Relaxed structures: MgCu4P2

In MgCu4P2, every Cu atom was replaced by Li or Ag. Each began in the structure of MgCu4P2, and the atoms and the lattice relaxed within its symmetry.

MgCu4P2 (P42/mnm), relaxed in r2SCAN+D3(BJ):
{"group": "P4_2/mnm", "cell": {"a": 7.06, "c": 3.712}, "sites": [["Cu", "8i", 0.0783, 0.3292, 0.5], ["Mg", "2a", 0, 0, 0], ["P", "4f", 0.2253, 0.7747, 0.5]]}

MgCu4P2 (P42/mnm), relaxed in HSE06:
{"group": "P4_2/mnm", "cell": {"a": 7.134, "c": 3.829}, "sites": [["Cu", "8i", 0.0746, 0.3249, 0.5], ["Mg", "2a", 0, 0, 0], ["P", "4f", 0.2352, 0.7648, 0.5]]}

MgLi4P2 (P42/mnm), unstable to distortion according to a learned potential, relaxed in r2SCAN (doubtful: two programs disagree under PBEsol):
{"group": "P4_2/mnm", "cell": {"a": 7.07, "c": 4.229}, "sites": [["Li", "8i", 0.0982, 0.3393, 0.5], ["Mg", "2a", 0, 0, 0], ["P", "4f", 0.2364, 0.7636, 0.5]]}

MgLi4P2 (P42/mnm), unstable to distortion according to a learned potential, relaxed in r2SCAN+D3(BJ):
{"group": "P4_2/mnm", "cell": {"a": 6.964, "c": 4.147}, "sites": [["Li", "8i", 0.1041, 0.3451, 0.5], ["Mg", "2a", 0, 0, 0], ["P", "4f", 0.2259, 0.7741, 0.5]]}

MgLi4P2 (P42/mnm), unstable to distortion according to a learned potential, relaxed in HSE06:
{"group": "P4_2/mnm", "cell": {"a": 7.041, "c": 4.211}, "sites": [["Li", "8i", 0.0992, 0.3405, 0.5], ["Mg", "2a", 0, 0, 0], ["P", "4f", 0.235, 0.765, 0.5]]}

MgAg4P2 (P42/mnm), unstable to distortion according to a learned potential, relaxed in r2SCAN+D3(BJ):
{"group": "P4_2/mnm", "cell": {"a": 7.697, "c": 4.287}, "sites": [["Ag", "8i", 0.0507, 0.3122, 0.5], ["Mg", "2a", 0, 0, 0], ["P", "4f", 0.2302, 0.2302, 0]]}

MgAg4P2 (P42/mnm), unstable to distortion according to a learned potential, relaxed in HSE06:
{"group": "P4_2/mnm", "cell": {"a": 7.783, "c": 4.339}, "sites": [["Ag", "8i", 0.0486, 0.3093, 0.5], ["Mg", "2a", 0, 0, 0], ["P", "4f", 0.2278, 0.2278, 0]]}
